Relaxed point defects in MgTe (F-43m)

Each is one defect in a periodic cell, named by the atoms that it adds and removes. Nearby atoms may have rearranged, and its site needn't be the most stable one. Unless it was free, the lattice is the bulk crystal's, which may come from another functional.

P in place of one Te atom (Mg27PTe26, atomic moments summing to 0.5 μB), relaxed in r2SCAN+rVV10:
54
Lattice="9.662 0 -9.662 0 9.662 -9.662 9.662 9.662 0" pbc="T T T"
Mg 9.767 9.74 -19.237
P 11.271 11.134 -17.72
Te 14.457 14.483 -17.707
Te 17.727 17.717 -17.736
Mg 9.867 12.867 -16.297
Mg 12.766 9.737 -16.198
Mg 16.074 12.873 -16.092
Mg 19.312 16.103 -16.103
Te 8.143 11.303 -14.587
Te 11.28 8.044 -14.503
Te 14.467 11.235 -14.519
Te 11.286 14.49 -14.521
Te 17.691 14.497 -14.496
Te 14.504 17.762 -14.486
Mg 6.437 6.459 -12.887
Mg 9.682 9.668 -12.904
Mg 6.439 12.865 -12.886
Mg 12.896 12.872 -12.909
Mg 19.293 12.879 -12.876
Te 11.246 4.823 -11.253
Te 14.49 8.038 -11.276
Te 8.034 8.099 -11.284
Te 17.73 11.238 -11.261
Te 11.281 11.28 -11.28
Te 8.048 14.467 -11.279
Te 14.492 14.497 -11.293
Te 11.257 17.708 -11.267
Te 4.738 11.301 -11.186
Mg 9.644 6.476 -9.679
Mg 12.888 9.661 -9.669
Mg 9.67 12.874 -9.655
Mg 16.116 12.876 -9.694
Mg 12.887 16.104 -9.671
Mg 6.416 9.671 -9.638
Mg 12.673 3.204 -9.476
Te 8.082 4.813 -8.075
Te 11.272 8.06 -8.052
Te 14.5 11.28 -8.066
Te 11.274 14.498 -8.051
Te 4.811 8.056 -8.036
Te 8.043 11.282 -8.043
Mg 6.464 0.007 -6.47
Mg 12.876 12.871 -6.451
Mg 6.444 6.424 -6.446
Mg 12.899 6.472 -6.429
Mg 9.658 9.665 -6.439
Te 4.834 4.807 -4.833
Te 8.048 8.04 -4.842
Te 11.261 11.282 -4.826
Mg 3.223 6.422 -3.22
Mg 9.648 6.429 -3.23
Mg 6.438 9.649 -3.228
Mg 12.857 9.667 -3.203
Mg 6.436 6.426 -0.011

P in place of one Te atom (Mg64PTe63, charge -1), relaxed in r2SCAN+rVV10:
128
Lattice="-12.8827 0 12.8827 0 12.8827 12.8827 -12.8827 12.8827 0" pbc="T T T"
Mg -6.426 3.215 3.215
Mg -9.667 6.455 3.216
Mg -12.881 9.708 3.221
Mg -16.056 12.884 3.22
Te -4.827 4.834 4.831
Te -8.052 8.057 4.831
Te -11.247 11.31 4.793
Te -14.456 14.521 4.794
Mg -12.882 6.444 6.447
Mg -6.443 6.441 6.439
Mg -16.1 9.664 6.438
Mg -9.678 9.693 6.413
Mg -19.32 12.882 6.446
Mg -12.881 12.886 6.394
Mg -16.075 16.091 6.413
Mg -9.667 3.214 6.457
Te -14.486 11.281 8.046
Te -8.05 11.274 8.047
Te -11.273 14.494 8.038
Te -14.492 17.716 8.048
Te -8.051 4.832 8.054
Te -11.254 8.052 8.051
Te -4.826 8.055 8.052
Te -17.714 14.511 8.051
Mg -9.667 12.889 9.646
Mg -12.876 16.098 9.647
Mg -12.879 3.217 9.711
Mg -16.098 6.434 9.667
Mg -9.675 6.415 9.691
Mg -19.327 9.662 9.665
Mg -12.882 9.658 9.657
Mg -6.442 9.668 9.665
Mg -22.547 12.883 9.709
Mg -16.108 12.883 9.658
Mg -19.352 16.089 9.691
Mg -16.097 19.323 9.666
Te -11.244 4.793 11.31
Te -14.484 8.046 11.28
Te -8.048 8.051 11.273
Te -17.719 11.279 11.279
Te -11.267 11.272 11.269
Te -4.825 11.272 11.273
Te -20.973 14.519 11.309
Te -14.493 14.498 11.269
Te -8.049 14.488 11.271
Te -17.713 17.714 11.271
Te -11.277 17.716 11.271
Te -14.492 20.94 11.273
Mg -16.054 3.216 12.885
Mg -19.317 6.444 12.882
Mg -12.879 6.393 12.885
Mg -9.667 9.649 12.888
Mg -22.546 9.706 12.885
Mg -16.108 9.657 12.882
Mg -19.372 12.884 12.884
Mg -12.886 12.879 12.879
Mg -6.425 12.888 12.888
Mg -16.117 16.096 12.888
Mg -9.658 16.107 12.878
Mg -19.35 19.295 12.897
Mg -12.876 19.339 12.889
Mg -16.072 22.574 12.9
Mg -25.573 13.069 13.075
Mg -22.734 15.913 13.071
Te -14.454 4.791 14.519
Te -17.712 8.05 14.51
Te -11.271 8.039 14.491
Te -20.973 11.31 14.519
Te -14.494 11.27 14.497
Te -8.048 11.272 14.488
P -24.154 14.494 14.493
Te -17.727 14.492 14.491
Te -11.268 14.491 14.492
Te -4.817 14.493 14.494
Te -20.971 17.675 14.465
Te -14.493 17.714 14.488
Te -8.05 17.715 14.498
Te -17.711 20.934 14.476
Te -11.273 20.947 14.495
Te -14.454 24.192 14.468
Mg -22.735 13.071 15.913
Mg -25.575 15.911 15.913
Mg -16.072 6.412 16.087
Mg -12.876 9.647 16.097
Mg -19.351 9.69 16.087
Mg -16.117 12.888 16.097
Mg -9.657 12.878 16.108
Mg -19.372 16.099 16.099
Mg -12.885 16.105 16.106
Mg -22.547 19.275 16.098
Mg -16.108 19.326 16.103
Mg -19.319 22.539 16.103
Te -14.492 8.049 17.714
Te -17.715 11.272 17.712
Te -11.276 11.269 17.715
Te -20.972 14.466 17.675
Te -14.493 14.487 17.715
Te -8.049 14.498 17.715
Te -24.181 17.675 17.675
Te -17.718 17.703 17.705
Te -11.268 17.713 17.716
Te -20.942 20.928 17.704
Te -14.485 20.937 17.706
Te -17.709 24.162 17.706
Mg -16.097 9.667 19.32
Mg -19.35 12.899 19.294
Mg -12.876 12.887 19.339
Mg -22.547 16.1 19.274
Mg -16.108 16.101 19.329
Mg -25.748 19.294 19.293
Mg -19.329 19.316 19.317
Mg -22.544 22.537 19.328
Te -14.49 11.271 20.939
Te -17.711 14.474 20.936
Te -11.272 14.492 20.949
Te -20.942 17.703 20.928
Te -14.484 17.703 20.94
Te -24.171 20.931 20.933
Te -17.714 20.928 20.933
Te -20.942 24.161 20.939
Mg -19.319 16.102 22.539
Mg -22.544 19.326 22.538
Mg -16.071 12.898 22.575
Mg -25.746 22.572 22.573
Te -14.451 14.464 24.196
Te -17.708 17.703 24.163
Te -20.942 20.937 24.163
Te -24.18 24.192 24.195

P in place of one Te atom (Mg64PTe63, charge +1), relaxed in r2SCAN+rVV10:
128
Lattice="-12.8827 0 12.8827 0 12.8827 12.8827 -12.8827 12.8827 0" pbc="T T T"
Mg -3.189 0.04 3.204
Mg -3.22 6.415 3.218
Mg -12.842 9.693 3.204
Mg -6.465 9.659 3.217
Te -4.835 4.819 4.829
Te -8.063 8.047 4.829
Te -11.248 11.34 4.774
Te -14.425 14.516 4.772
Mg -3.187 3.209 6.397
Mg -6.433 6.449 6.427
Mg -9.673 9.695 6.397
Mg -12.884 12.881 6.424
Mg -3.245 9.635 6.494
Mg -6.394 12.778 6.59
Mg -9.697 16.066 6.567
Mg -12.984 19.37 6.591
Te -8.068 4.815 7.989
Te -11.307 8.065 7.977
Te -14.512 11.254 8.007
Te -17.701 14.458 7.979
Te -4.859 8.023 8.122
Te -8.095 11.217 8.127
Te -11.323 14.442 8.13
Te -14.548 17.671 8.128
Mg -6.46 3.182 9.545
Mg -9.702 6.422 9.545
Mg -12.918 9.638 9.625
Mg -16.127 12.848 9.627
Mg -6.462 9.657 9.713
Mg -9.699 12.846 9.724
Mg -3.166 12.879 9.724
Mg -12.919 16.066 9.724
Mg -6.442 16.085 9.68
Mg -16.109 19.302 9.715
Mg -9.679 19.321 9.681
Mg -12.885 22.597 9.726
Te -11.39 4.843 11.101
Te -20.922 14.376 11.101
Te -14.545 8.02 11.207
Te -17.746 11.22 11.207
Te -8.161 8.024 11.269
Te -11.326 11.212 11.292
Te -4.813 11.262 11.312
Te -14.552 14.439 11.293
Te -8.063 14.479 11.279
Te -17.742 17.604 11.273
Te -11.288 17.702 11.281
Te -14.503 20.951 11.312
Mg -10.034 2.849 12.396
Mg -6.091 6.795 12.506
Mg -12.962 6.401 12.823
Mg -16.148 9.617 12.839
Mg -19.363 12.804 12.823
Mg -16.092 3.25 12.892
Mg -9.732 9.644 12.936
Mg -22.514 9.67 12.894
Mg -12.931 12.833 12.895
Mg -6.446 12.89 12.891
Mg -25.58 13.068 12.891
Mg -16.121 16.032 12.939
Mg -9.673 16.091 12.887
Mg -12.876 19.317 12.894
Mg -6.445 19.317 12.87
Mg -16.006 22.641 12.931
Te -14.452 4.794 14.523
Te -17.728 8.034 14.499
Te -11.336 7.962 14.47
Te -14.551 11.213 14.478
Te -20.968 11.311 14.524
Te -8.078 11.261 14.47
Te -17.803 14.428 14.473
Te -11.301 14.464 14.464
Te -4.822 14.502 14.476
Te -14.505 17.686 14.474
Te -8.056 17.708 14.478
Te -11.264 20.942 14.478
Te -17.666 20.982 14.517
Te -14.332 24.316 14.473
P -23.725 14.92 14.734
Te -21.864 16.782 14.744
Mg -12.945 9.601 16.088
Mg -6.512 9.648 16.092
Mg -16.163 12.818 16.089
Mg -9.698 12.865 16.081
Mg -22.548 13.054 16.071
Mg -25.592 16.098 16.071
Mg -12.899 16.065 16.083
Mg -6.443 16.105 16.085
Mg -16.118 19.253 16.093
Mg -9.659 19.321 16.086
Mg -9.941 6.268 16.169
Mg -19.495 15.824 16.172
Te -17.868 17.636 17.565
Te -21.012 20.78 17.562
Te -14.518 20.945 17.624
Te -17.705 24.13 17.624
Te -11.309 11.22 17.66
Te -14.545 14.456 17.661
Te -8.063 14.473 17.666
Te -11.293 17.702 17.666
Te -14.534 8.028 17.753
Te -17.736 11.228 17.753
Te -20.963 14.356 17.955
Te -24.289 17.683 17.954
Mg -9.702 9.556 19.216
Mg -6.432 12.853 19.241
Mg -16.209 16.062 19.216
Mg -12.913 19.333 19.239
Mg -12.922 12.842 19.262
Mg -9.681 16.083 19.258
Mg -19.386 19.263 19.258
Mg -16.116 22.533 19.272
Te -14.591 17.717 20.778
Te -17.753 20.895 20.825
Te -20.931 24.056 20.779
Te -11.301 14.464 20.854
Te -14.494 11.269 20.952
Te -17.672 14.475 20.99
Te -20.936 17.711 20.971
Te -24.169 20.975 20.991
Mg -9.651 12.79 22.36
Mg -12.974 16.115 22.359
Mg -16.153 19.303 22.464
Mg -19.345 22.494 22.466
Te -17.706 17.711 24.145
Te -20.935 20.939 24.146
Te -14.412 14.551 24.181
Te -24.096 24.234 24.183
